Relaxed structures from a DFT study of interstitial H near the interface of Hf0.5Zr0.5O2/SiO2 on Si(001)

They can include metastable forms and reference structures, such as a clean host or a free molecule. Learned potentials proposed many of the starting structures, and made any amorphous part.

A periodic cell (H5Hf17O130Si122Zr16, charge -1), relaxed in r2SCAN:
290
Lattice="10.8885 0 0 0 10.8885 0 1.0861 -0.355 38.0228" pbc="T T T"
O 2.866 2.742 0.111
O 8.329 8.118 0.171
Si 4.043 3.87 0.287
Si 9.468 9.279 0.266
Si 1.607 1.745 0.419
Si 2.016 7.066 0.391
Si 4.115 9.4 0.423
Si 7.212 6.979 0.5
Si 7.521 1.811 0.579
Si 9.194 3.588 0.607
Si 0.251 8.165 1.549
Si 2.84 0.067 1.618
Si 8.495 0.03 1.72
Si 5.684 2.8 1.654
Si 3.044 5.476 1.725
Si 5.645 8.205 1.744
Si 8.321 5.396 1.799
Si 0.119 2.778 1.854
Si 4.284 1.399 2.98
Si 9.793 6.808 3.001
Si 1.542 9.548 3.006
Si 1.578 4.171 3.076
Si 4.356 6.817 3.138
Si 7.045 9.58 3.05
Si 9.8 1.308 3.198
Si 6.94 4.117 3.166
Si 5.644 0.043 4.376
Si 8.36 2.712 4.447
Si 2.95 2.762 4.39
Si 0.228 5.506 4.436
Si 2.919 8.2 4.395
Si 8.414 8.178 4.38
Si 0.272 -0.034 4.506
Si 5.657 5.478 4.544
Si 1.625 1.392 5.802
Si 6.985 1.369 5.79
Si 4.27 4.101 5.829
Si 9.754 4.104 5.769
Si 7.068 6.849 5.821
Si 1.574 6.851 5.793
Si 9.748 9.512 5.807
Si 4.296 9.568 5.755
Si 8.374 0.01 7.122
Si 0.229 2.75 7.146
Si 5.672 8.234 7.136
Si 2.972 0.034 7.173
Si 5.657 2.748 7.159
Si 2.928 5.493 7.157
Si 8.429 5.462 7.166
Si 0.217 8.173 7.173
Si 4.333 1.396 8.543
Si 9.738 1.366 8.487
Si 1.575 4.134 8.512
Si 7.074 4.063 8.485
Si 4.277 6.891 8.476
Si 1.575 9.551 8.511
Si 7.047 9.558 8.522
Si 9.751 6.83 8.556
H 4.499 4.317 8.682
Si 5.466 5.269 9.683
Si 11.053 -0.023 9.845
Si 5.703 0.031 9.881
Si 8.387 2.71 9.865
Si 2.97 2.801 9.856
Si 11.102 5.456 9.897
Si 8.332 8.147 9.909
Si 2.953 8.22 9.871
Si 1.568 1.386 11.079
Si 6.889 6.723 11.15
Si 9.694 4.098 11.22
Si 1.6 6.831 11.23
Si 4.366 9.548 11.223
Si 7.038 1.372 11.299
Si 4.304 4.082 11.346
Si 9.692 9.523 11.27
Si 2.969 0.093 12.42
Si 11.07 2.66 12.449
Si 2.968 5.522 12.64
Si 8.312 5.481 12.557
Si 5.699 8.159 12.616
Si 11.11 8.177 12.591
Si 8.334 -0.036 12.708
Si 5.689 2.728 12.698
Si 1.529 4.047 13.737
Si 1.671 9.612 13.768
Si 9.788 1.334 13.948
Si 9.721 6.809 13.931
Si 4.288 1.308 13.955
Si 7.028 4.134 14.047
Si 4.263 6.933 14.06
Si 6.996 9.478 14.156
Si 2.634 2.519 15.081
Si 10.931 5.189 15.086
Si 0.565 0.196 15.184
Si 8.736 2.984 15.21
Si 3.284 8.776 15.24
Si 5.856 5.778 15.323
Si 5.098 10.395 15.263
Si 8.239 7.851 15.461
O 1.576 1.399 15.647
O 9.853 4.091 15.734
O 7.063 6.772 15.809
H 0.833 5.83 16.164
O 3.077 3.329 16.428
O 8.178 2.211 16.549
O 11.208 10.264 16.597
H 5.375 -0.058 16.665
O 5.108 5.42 16.737
O 2.495 8.651 16.718
O 8.918 8.12 16.955
Si 1.291 9.369 17.553
O 6.484 3.588 17.945
Si 7.863 2.746 18.035
Si 2.598 3.392 17.965
O 10.026 5.933 18.003
O 1.072 3.987 18.085
Si 5.305 4.676 18.14
Si 9.786 7.527 18.193
O 11.225 8.262 18.257
O 9.229 3.491 18.549
O 2.676 1.915 18.601
Si 10.509 4.516 18.638
O 3.824 4.225 18.663
O 1.975 10.263 18.727
O 7.45 1.538 19.007
O 5.917 5.616 19.319
Si 2.069 0.769 19.542
O 8.999 7.759 19.634
O 11.453 1.276 19.919
O 6.647 10.111 20.007
O 10.755 4.781 20.216
Si 7.525 0.578 20.284
O 9.117 0.267 20.471
Si 6.375 5.234 20.823
O 2.933 0.604 20.899
Si 10.383 1.042 21.078
O 7.831 4.601 21.099
Si 9.209 8.027 21.221
Hf 5.999 8.831 21.331
O 5.3 4.181 21.475
O 6.36 6.704 21.534
O 10.397 8.982 21.562
O 7.077 1.241 21.682
O 3.273 5.775 21.71
Zr 9.742 4.497 21.817
O 10.031 2.431 21.914
O 4.147 8.26 21.944
O 7.869 8.615 22.05
O 9.354 6.634 22.102
O 2.864 3.162 22.201
Si 3.906 4.38 22.234
O 1.552 7.689 22.198
O 11.028 0.301 22.374
Si 3.024 7.197 22.421
O 5.407 10.299 22.609
Hf 3.155 1.06 22.803
Zr 0.686 9.242 23.148
O 11.315 4.814 23.175
O 2.578 9.988 23.316
Zr 7.599 6.66 23.361
Hf 6.588 0.875 23.571
O 4.903 1.963 23.613
O 1.601 1.831 23.771
O 3.853 4.606 23.895
O 6.471 5.034 23.857
Hf 10.439 1.566 23.979
O 8.418 1.987 24.038
O 8.87 4.891 23.968
O 3.346 7.209 24.095
O 5.884 7.632 24.099
Hf 1.858 3.84 24.212
Zr 4.44 9.215 24.165
O 11.482 7.846 24.724
Zr 10.44 6.035 24.784
O 8.735 7.478 24.838
O 10.627 10.65 24.794
O 6.259 10.167 24.924
Hf 5.045 5.945 25.029
O 3.723 0.339 25.114
Zr 7.526 3.635 25.064
O 10.997 3.093 25.3
O 1.404 5.485 25.51
O 6.586 1.694 25.584
Zr 4.546 2.224 25.785
O 2.705 3.029 25.955
O 5.596 4.044 25.976
Hf 2.157 7.328 26.067
O 3.715 8.772 26.088
O 6.716 6.285 26.366
O 3.777 6.052 26.567
O 8.631 9.758 26.589
O 9.793 6.004 26.666
Zr 6.828 -0.24 26.81
Hf 8.309 7.593 26.842
Hf 10.535 10.451 26.842
O 1.465 0.795 26.918
O 1.272 9.13 26.932
O 8.005 3.757 26.971
Zr 3.03 10.48 26.971
O 9.938 1.48 27.114
Hf 0.928 2.734 27.205
O 4.723 0.886 27.406
O 6.519 8.802 27.624
Zr 6.5 4.932 27.946
O 1.892 6.877 28.106
O 9.959 7.929 28.113
O 7.294 1.142 28.245
O 10.397 3.932 28.266
O 2.244 3.765 28.392
Hf 8.885 2.516 28.464
O 4.905 3.653 28.487
Zr 3.356 5.475 28.562
O 8.025 6.183 28.612
Hf 9.957 5.868 28.832
O 5.214 6.406 28.923
O 10.609 10.343 28.936
O 2.774 9.71 28.958
Zr 11.711 8.52 29.062
Zr 5.614 1.884 29.273
O 0.907 1.872 29.428
O 7.297 3.474 29.475
Hf 5.777 8.334 29.463
O 5.418 10.473 29.722
O 3.729 1.501 29.956
O 11.076 6.931 30.204
Hf 2.35 2.957 30.284
O 9.254 1.885 30.355
O 2.91 5.09 30.454
O 7.382 8.202 30.458
Hf 3.615 10.363 30.6
Zr 10.884 0.493 30.674
O 9.544 4.685 30.804
O 4.417 8.473 30.972
O 0.899 9.366 30.983
O 5.832 2.526 31.325
Zr 7.915 3.259 31.496
O 1.972 0.866 31.681
O 1.038 3.685 31.723
Si 10.57 4.512 32.032
Si 7.71 8.416 32.026
O 3.486 3.359 32.161
O 7.073 4.971 32.15
Hf 11.164 7.868 32.239
O 2.395 7.217 32.34
O 9.172 7.857 32.286
O 9.877 0.125 32.391
O 7.466 9.967 32.385
Si 4.828 2.602 32.609
Zr 2.51 5.178 32.568
O 7.783 1.712 32.719
O 11.22 5.817 32.713
O 3.213 9.842 32.772
O 6.502 7.616 32.857
Si 8.396 0.257 33.024
O 4.279 1.11 32.978
O 4.734 5.959 33.046
Hf 4.058 7.96 33.044
Si 2.759 0.481 33.077
O 9.751 3.603 33.138
Si 6.381 5.962 33.191
O 5.441 3.331 33.931
O 11.196 8.734 34.016
O 1.933 0.785 34.393
O 2.437 5.228 34.523
O 8.235 0.073 34.641
O 7.196 5.846 34.594
Si 9.982 3.448 34.806
O 3.411 7.643 34.897
O 11.509 2.89 35.129
O 8.784 2.517 35.32
O 9.26 7.479 35.315
O 3.483 2.562 35.393
O 9.643 4.924 35.353
Si 1.958 1.965 35.524
Si 5.111 2.821 35.468
Si 2.444 6.487 35.548
Si 10.751 8.161 35.455
O 6.193 1.59 35.61
Si 8.494 6.072 35.565
Si 7.804 1.258 35.657
O 11.82 7.002 35.815
O 5.442 3.837 36.694
O 10.808 9.25 36.682
O 1.873 1.283 36.986
O 2.877 5.919 37
O 8.165 0.806 37.149
O 7.876 6.005 37.059
H 5.847 9.614 37.23
H 10.754 3.643 37.289
O 4.118 7.911 37.957

A periodic cell (H5Hf17O130Si122Zr16, charge -1), relaxed in r2SCAN:
290
Lattice="10.8885 0 0 0 10.8885 0 1.0861 -0.355 38.0228" pbc="T T T"
O 2.853 2.739 0.112
O 8.322 8.121 0.172
Si 4.029 3.868 0.289
Si 9.461 9.282 0.268
Si 1.595 1.742 0.418
Si 2.01 7.062 0.388
Si 4.108 9.394 0.416
Si 7.205 6.983 0.503
Si 7.51 1.813 0.577
Si 9.182 3.59 0.604
Si 0.248 8.164 1.544
Si 2.831 0.058 1.61
Si 8.483 0.034 1.72
Si 5.674 2.799 1.654
Si 3.028 5.473 1.729
Si 5.637 8.209 1.747
Si 8.312 5.397 1.799
Si 0.104 2.778 1.852
Si 4.272 1.39 2.969
Si 9.789 6.809 2.994
Si 1.534 9.546 3.006
Si 1.562 4.165 3.079
Si 4.348 6.815 3.134
Si 7.039 9.585 3.054
Si 9.786 1.31 3.2
Si 6.925 4.123 3.165
Si 5.632 0.05 4.383
Si 2.938 2.746 4.377
Si 0.211 5.503 4.442
Si 2.916 8.203 4.398
Si 8.41 8.173 4.37
Si 0.26 -0.036 4.503
Si 8.35 2.722 4.451
Si 5.646 5.484 4.548
Si 1.61 1.389 5.798
Si 6.981 1.378 5.798
Si 4.248 4.095 5.806
Si 9.735 4.109 5.792
Si 1.549 6.866 5.789
Si 7.059 6.858 5.812
Si 9.736 9.512 5.803
Si 4.281 9.583 5.768
Si 8.371 0.014 7.125
Si 0.215 2.738 7.144
Si 5.634 2.751 7.148
Si 2.872 5.467 7.115
Si 5.682 8.253 7.115
Si 2.943 0.034 7.177
Si 8.386 5.47 7.174
Si 0.207 8.185 7.179
H 5.521 5.623 7.43
Si 4.49 6.634 8.332
Si 4.324 1.388 8.534
Si 9.73 1.365 8.495
Si 1.558 4.125 8.508
Si 6.979 4.12 8.502
Si 9.752 6.816 8.546
Si 1.598 9.516 8.53
Si 7.034 9.572 8.517
Si 11.073 -0.022 9.836
Si 8.35 2.718 9.841
Si 3.032 8.109 9.771
Si 5.694 0.033 9.891
Si 2.966 2.797 9.852
Si 11.107 5.459 9.906
Si 8.368 8.183 9.891
Si 5.675 5.429 9.951
Si 1.572 1.384 11.087
Si 9.689 4.088 11.203
Si 1.621 6.853 11.201
Si 4.337 9.514 11.179
Si 7.04 1.371 11.295
Si 4.32 4.102 11.324
Si 7.005 6.827 11.27
Si 9.715 9.543 11.279
Si 2.982 0.08 12.406
Si 11.069 2.665 12.445
Si 2.959 5.53 12.62
Si 8.364 5.468 12.602
Si 5.678 8.204 12.645
Si 11.129 8.175 12.583
Si 8.336 -0.028 12.71
Si 5.689 2.723 12.686
Si 1.535 4.049 13.73
Si 1.677 9.615 13.763
Si 4.288 1.305 13.948
Si 9.793 1.336 13.946
Si 7.024 4.129 14.049
Si 9.756 6.826 13.956
Si 4.259 6.927 14.06
Si 7.004 9.495 14.173
Si 2.637 2.521 15.075
Si 10.951 5.189 15.098
Si 0.57 0.198 15.18
Si 8.74 2.984 15.211
Si 3.285 8.777 15.239
Si 5.858 5.779 15.323
Si 5.097 10.403 15.27
Si 8.243 7.856 15.468
O 1.578 1.403 15.643
O 9.855 4.095 15.726
O 7.067 6.773 15.802
H 0.86 5.806 16.183
O 3.075 3.332 16.425
O 8.183 2.214 16.55
O 11.208 10.267 16.593
H 5.36 -0.05 16.674
O 5.113 5.422 16.738
O 2.494 8.654 16.715
O 8.91 8.123 16.966
Si 1.291 9.372 17.551
O 6.482 3.584 17.947
Si 7.865 2.747 18.037
Si 2.598 3.393 17.963
O 10.03 5.936 18.002
O 1.072 3.986 18.088
Si 5.307 4.676 18.141
Si 9.786 7.529 18.198
O 11.225 8.266 18.255
O 9.229 3.497 18.549
O 2.68 1.916 18.598
Si 10.51 4.519 18.641
O 3.824 4.227 18.66
O 1.975 10.266 18.723
O 7.457 1.537 19.006
O 5.919 5.615 19.32
Si 2.071 0.771 19.54
O 9.001 7.758 19.639
O 11.456 1.279 19.918
O 6.651 10.111 20.007
O 10.756 4.785 20.218
Si 7.529 0.577 20.284
O 9.121 0.266 20.471
Si 6.377 5.234 20.824
O 2.936 0.604 20.896
Si 10.387 1.043 21.077
O 7.833 4.6 21.098
Si 9.21 8.026 21.226
Hf 6.001 8.831 21.332
O 5.302 4.181 21.474
O 6.363 6.704 21.534
O 10.398 8.983 21.565
O 7.08 1.241 21.681
O 3.275 5.775 21.708
Zr 9.742 4.497 21.82
O 10.033 2.431 21.913
O 4.149 8.26 21.943
O 9.356 6.634 22.106
O 7.87 8.615 22.053
O 2.866 3.161 22.199
Si 3.908 4.38 22.233
O 1.554 7.689 22.197
O 11.032 0.302 22.373
Si 3.026 7.196 22.42
O 5.408 10.3 22.608
Hf 3.157 1.06 22.801
Zr 0.689 9.242 23.148
O 11.316 4.813 23.175
O 2.581 9.988 23.314
Zr 7.599 6.66 23.363
Hf 6.59 0.875 23.57
O 4.904 1.963 23.612
O 1.605 1.83 23.771
O 3.854 4.606 23.894
O 6.472 5.033 23.857
Hf 10.442 1.565 23.978
O 8.42 1.987 24.037
O 8.871 4.89 23.968
O 3.347 7.209 24.093
O 5.885 7.631 24.099
Hf 1.859 3.839 24.212
Zr 4.441 9.216 24.165
O 11.484 7.846 24.724
Zr 10.442 6.035 24.783
O 8.736 7.478 24.839
O 10.629 10.649 24.793
O 6.261 10.166 24.923
Hf 5.045 5.944 25.029
O 3.725 0.338 25.115
Zr 7.527 3.634 25.064
O 10.998 3.092 25.3
O 1.405 5.485 25.51
O 6.587 1.693 25.583
Zr 4.547 2.223 25.785
O 2.707 3.029 25.955
O 5.597 4.043 25.974
Hf 2.158 7.327 26.068
O 3.716 8.772 26.088
O 6.717 6.285 26.365
O 3.778 6.051 26.567
O 8.632 9.757 26.589
O 9.794 6.003 26.665
Zr 6.829 -0.241 26.81
Hf 8.309 7.592 26.843
Hf 10.535 10.45 26.842
O 1.466 0.794 26.916
O 1.273 9.13 26.932
O 8.006 3.756 26.971
Zr 3.031 10.479 26.971
O 9.938 1.479 27.113
Hf 0.929 2.732 27.205
O 4.724 0.885 27.406
O 6.518 8.801 27.624
Zr 6.501 4.931 27.945
O 1.893 6.877 28.106
O 9.96 7.928 28.112
O 7.295 1.141 28.245
O 10.398 3.931 28.265
O 2.244 3.763 28.392
Hf 8.886 2.515 28.464
O 4.905 3.653 28.485
Zr 3.356 5.473 28.561
O 8.026 6.182 28.611
Hf 9.958 5.867 28.832
O 5.214 6.405 28.922
O 10.609 10.342 28.935
O 2.774 9.71 28.959
Zr 11.711 8.519 29.062
Zr 5.614 1.884 29.273
O 0.905 1.871 29.427
O 7.296 3.474 29.474
Hf 5.774 8.334 29.463
O 5.418 10.473 29.722
O 3.728 1.501 29.954
O 11.075 6.93 30.203
Hf 2.347 2.956 30.283
O 9.254 1.885 30.354
O 2.909 5.09 30.453
O 7.379 8.2 30.457
Hf 3.615 10.364 30.6
Zr 10.883 0.493 30.674
O 9.542 4.686 30.801
O 4.416 8.473 30.971
O 0.896 9.365 30.983
O 5.829 2.528 31.325
Zr 7.912 3.26 31.496
O 1.97 0.867 31.679
O 1.035 3.685 31.72
Si 10.567 4.513 32.031
Si 7.708 8.414 32.025
O 7.07 4.972 32.15
O 3.482 3.359 32.16
Hf 11.161 7.869 32.241
O 2.392 7.218 32.338
O 9.169 7.855 32.285
O 9.874 0.125 32.391
O 7.464 9.966 32.382
Si 4.825 2.603 32.609
Zr 2.508 5.179 32.567
O 7.78 1.712 32.715
O 11.217 5.818 32.712
O 3.21 9.842 32.772
O 6.499 7.615 32.856
Si 8.393 0.257 33.022
O 4.276 1.11 32.975
O 4.729 5.96 33.045
Hf 4.054 7.96 33.045
Si 2.756 0.482 33.076
O 9.745 3.605 33.136
Si 6.377 5.962 33.191
O 5.435 3.333 33.931
O 11.189 8.735 34.016
O 1.927 0.786 34.391
O 2.43 5.228 34.52
O 8.228 0.074 34.639
O 7.189 5.846 34.595
Si 9.974 3.449 34.804
O 3.404 7.641 34.896
O 11.501 2.89 35.126
O 8.774 2.519 35.315
O 9.253 7.481 35.315
O 3.475 2.562 35.39
O 9.635 4.925 35.353
Si 1.95 1.966 35.523
Si 5.102 2.821 35.468
Si 2.435 6.485 35.547
Si 10.744 8.163 35.455
O 6.184 1.59 35.607
Si 8.487 6.074 35.566
Si 7.795 1.259 35.655
O 11.812 7.002 35.812
O 5.43 3.837 36.696
O 10.801 9.251 36.683
O 1.862 1.284 36.984
O 2.866 5.913 36.998
O 8.157 0.808 37.146
O 7.869 6.009 37.06
H 5.842 9.606 37.223
H 10.742 3.649 37.288
O 4.119 7.898 37.948

A periodic cell (H5Hf17O130Si122Zr16, charge -1), relaxed in r2SCAN:
290
Lattice="10.8885 0 0 0 10.8885 0 1.0861 -0.355 38.0228" pbc="T T T"
O 2.857 2.736 0.114
O 8.322 8.117 0.171
Si 4.032 3.866 0.293
Si 9.46 9.279 0.269
Si 1.597 1.742 0.422
Si 2.008 7.061 0.387
Si 4.106 9.395 0.419
Si 7.209 6.977 0.503
Si 7.515 1.813 0.572
Si 9.187 3.589 0.603
Si 0.246 8.159 1.546
Si 2.831 0.06 1.618
Si 8.489 0.038 1.715
Si 5.677 2.79 1.654
Si 3.02 5.468 1.726
Si 5.637 8.203 1.74
Si 8.318 5.394 1.802
Si 0.107 2.775 1.857
Si 4.275 1.389 2.982
Si 9.802 6.796 3.002
Si 1.532 9.543 3.006
Si 7.035 9.594 3.037
Si 1.551 4.173 3.089
Si 4.338 6.813 3.123
Si 9.781 1.315 3.205
Si 6.94 4.103 3.162
Si 8.414 8.185 4.338
Si 5.629 0.033 4.389
Si 2.931 2.751 4.385
Si 2.92 8.203 4.392
Si 0.259 -0.037 4.499
Si 8.377 2.742 4.472
Si 0.189 5.476 4.474
Si 5.647 5.474 4.513
Si 7.047 6.875 5.742
Si 1.602 1.392 5.801
Si 6.994 1.37 5.775
Si 4.265 4.091 5.808
Si 1.574 6.846 5.775
Si 9.738 9.501 5.797
Si 4.29 9.552 5.785
Si 9.661 4.175 5.873
Si 8.366 0.002 7.119
Si 5.643 2.717 7.14
Si 11.085 2.758 7.119
Si 2.915 5.48 7.141
Si 5.686 8.179 7.146
Si 2.949 0.032 7.159
Si 0.228 8.166 7.162
Si 8.211 5.64 7.343
H 7.171 6.644 8.272
Si 4.317 1.378 8.531
Si 9.738 1.359 8.476
Si 6.989 4.032 8.535
Si 1.573 4.107 8.492
Si 4.312 6.807 8.495
Si 1.581 9.536 8.505
Si 7.042 9.541 8.509
Si 9.801 6.834 8.572
Si 11.064 -0.022 9.839
Si 2.967 2.789 9.847
Si 5.707 0.025 9.87
Si 8.364 2.68 9.863
Si 5.664 5.444 9.865
Si 11.13 5.44 9.895
Si 2.96 8.176 9.855
Si 8.382 8.176 9.885
Si 1.571 1.382 11.081
Si 9.692 4.085 11.198
Si 1.6 6.824 11.236
Si 7.001 6.815 11.228
Si 4.363 9.535 11.2
Si 7.036 1.353 11.306
Si 4.325 4.119 11.288
Si 9.705 9.543 11.285
Si 2.976 0.084 12.411
Si 11.07 2.66 12.444
Si 2.972 5.516 12.629
Si 8.347 5.463 12.586
Si 5.692 8.181 12.639
Si 11.118 8.181 12.591
Si 8.341 -0.033 12.723
Si 5.683 2.732 12.668
Si 1.533 4.043 13.733
Si 1.678 9.609 13.768
Si 4.291 1.311 13.942
Si 9.741 6.817 13.944
Si 9.795 1.336 13.951
Si 7.022 4.121 14.045
Si 4.265 6.924 14.062
Si 7.007 9.485 14.171
Si 2.636 2.516 15.077
Si 10.943 5.188 15.091
Si 0.571 0.192 15.184
Si 8.739 2.981 15.211
Si 3.29 8.775 15.241
Si 5.862 5.772 15.324
Si 5.102 10.403 15.261
Si 8.245 7.848 15.468
O 1.583 1.394 15.646
O 9.85 4.097 15.725
O 7.073 6.762 15.806
H 0.848 5.818 16.172
O 3.079 3.327 16.424
O 8.184 2.208 16.55
O 11.211 10.261 16.596
H 5.371 -0.052 16.664
O 5.111 5.42 16.737
O 2.502 8.654 16.718
O 8.918 8.118 16.962
Si 1.296 9.368 17.555
O 6.488 3.587 17.939
Si 7.866 2.745 18.037
Si 2.6 3.388 17.962
O 10.031 5.931 18.003
O 1.075 3.985 18.083
Si 5.309 4.674 18.14
Si 9.79 7.525 18.198
O 11.231 8.258 18.254
O 9.233 3.49 18.548
O 2.678 1.911 18.596
Si 10.513 4.514 18.641
O 3.827 4.22 18.659
O 1.976 10.263 18.728
O 7.45 1.538 19.008
O 5.92 5.612 19.319
Si 2.071 0.769 19.543
O 9.004 7.757 19.636
O 11.456 1.278 19.92
O 6.649 10.111 20.008
O 10.759 4.779 20.217
Si 7.527 0.578 20.285
O 9.12 0.268 20.469
Si 6.378 5.234 20.824
O 2.937 0.605 20.899
Si 10.385 1.043 21.078
O 7.834 4.6 21.096
Si 9.211 8.027 21.223
Hf 6.001 8.832 21.335
O 5.302 4.182 21.475
O 6.364 6.705 21.532
O 10.4 8.983 21.561
O 7.079 1.24 21.682
O 3.275 5.776 21.708
Zr 9.743 4.497 21.82
O 10.032 2.432 21.913
O 4.147 8.261 21.939
O 9.356 6.634 22.102
O 7.872 8.616 22.051
O 2.867 3.162 22.2
Si 3.908 4.381 22.234
O 1.553 7.689 22.196
O 11.028 0.301 22.375
Si 3.025 7.197 22.419
O 5.406 10.302 22.61
Hf 3.158 1.061 22.804
Zr 0.688 9.242 23.148
O 11.317 4.814 23.175
O 2.58 9.989 23.314
Zr 7.601 6.662 23.362
Hf 6.589 0.876 23.573
O 4.905 1.965 23.614
O 1.603 1.831 23.769
O 3.854 4.608 23.895
O 6.473 5.036 23.855
Hf 10.441 1.565 23.98
O 8.419 1.988 24.037
O 8.871 4.892 23.966
O 3.348 7.211 24.092
O 5.885 7.634 24.095
Hf 1.859 3.84 24.212
Zr 4.44 9.217 24.166
O 11.484 7.846 24.724
Zr 10.442 6.036 24.784
O 8.737 7.479 24.838
O 10.628 10.649 24.794
O 6.26 10.168 24.924
Hf 5.046 5.947 25.028
O 3.724 0.34 25.113
Zr 7.526 3.636 25.064
O 10.998 3.093 25.3
O 1.406 5.486 25.51
O 6.588 1.696 25.584
Zr 4.547 2.225 25.788
O 2.706 3.029 25.954
O 5.597 4.045 25.972
Hf 2.158 7.328 26.068
O 3.716 8.774 26.088
O 6.717 6.286 26.363
O 3.778 6.053 26.565
O 8.631 9.758 26.589
O 9.793 6.004 26.665
Zr 6.828 -0.24 26.812
Hf 8.309 7.594 26.843
Hf 10.534 10.451 26.843
O 1.465 0.796 26.916
O 1.272 9.131 26.932
O 8.005 3.758 26.97
Zr 3.029 10.48 26.971
O 9.937 1.48 27.113
Hf 0.928 2.734 27.206
O 4.724 0.884 27.405
O 6.518 8.802 27.624
Zr 6.5 4.932 27.945
O 1.894 6.879 28.105
O 9.959 7.93 28.113
O 7.295 1.143 28.246
O 10.397 3.933 28.265
O 2.244 3.764 28.391
Hf 8.885 2.516 28.465
O 4.905 3.651 28.481
Zr 3.356 5.474 28.561
O 8.025 6.184 28.61
Hf 9.957 5.868 28.833
O 5.214 6.405 28.921
O 10.608 10.343 28.935
O 2.774 9.712 28.958
Zr 11.711 8.52 29.063
Zr 5.614 1.885 29.275
O 0.906 1.872 29.425
O 7.296 3.476 29.474
Hf 5.774 8.334 29.463
O 5.418 10.474 29.722
O 3.728 1.502 29.954
O 11.076 6.931 30.202
Hf 2.347 2.957 30.283
O 9.254 1.886 30.354
O 2.911 5.09 30.452
O 7.379 8.198 30.457
Hf 3.615 10.365 30.601
Zr 10.883 0.494 30.674
O 9.542 4.688 30.801
O 4.415 8.474 30.97
O 0.897 9.367 30.983
O 5.829 2.53 31.325
Zr 7.913 3.262 31.496
O 1.97 0.868 31.68
O 1.035 3.687 31.718
Si 10.567 4.514 32.031
Si 7.708 8.415 32.024
O 3.481 3.359 32.16
O 7.07 4.973 32.151
Hf 11.162 7.87 32.242
O 2.392 7.218 32.337
O 9.17 7.857 32.284
O 9.874 0.125 32.389
O 7.463 9.967 32.379
Si 4.825 2.604 32.61
Zr 2.507 5.18 32.566
O 7.78 1.712 32.714
O 11.217 5.819 32.712
O 3.21 9.843 32.77
O 6.5 7.616 32.857
Si 8.392 0.257 33.02
O 4.276 1.111 32.975
O 4.73 5.961 33.044
Hf 4.055 7.961 33.044
Si 2.756 0.483 33.077
O 9.746 3.604 33.135
Si 6.377 5.963 33.192
O 5.434 3.333 33.932
O 11.189 8.736 34.016
O 1.929 0.785 34.392
O 2.432 5.228 34.519
O 8.229 0.072 34.636
O 7.189 5.846 34.596
Si 9.976 3.447 34.804
O 3.404 7.643 34.894
O 11.503 2.888 35.126
O 8.776 2.518 35.314
O 9.637 4.924 35.35
O 9.254 7.479 35.314
O 3.476 2.561 35.391
Si 1.952 1.964 35.525
Si 5.104 2.82 35.469
Si 2.436 6.486 35.545
Si 10.744 8.162 35.456
O 6.186 1.589 35.605
Si 8.488 6.072 35.566
Si 7.797 1.257 35.653
O 11.813 7 35.81
O 5.433 3.833 36.698
O 10.802 9.248 36.684
O 1.864 1.283 36.986
O 2.869 5.914 36.995
O 8.161 0.804 37.143
O 7.873 6.003 37.061
H 5.834 9.613 37.225
H 10.75 3.648 37.288
O 4.113 7.903 37.95
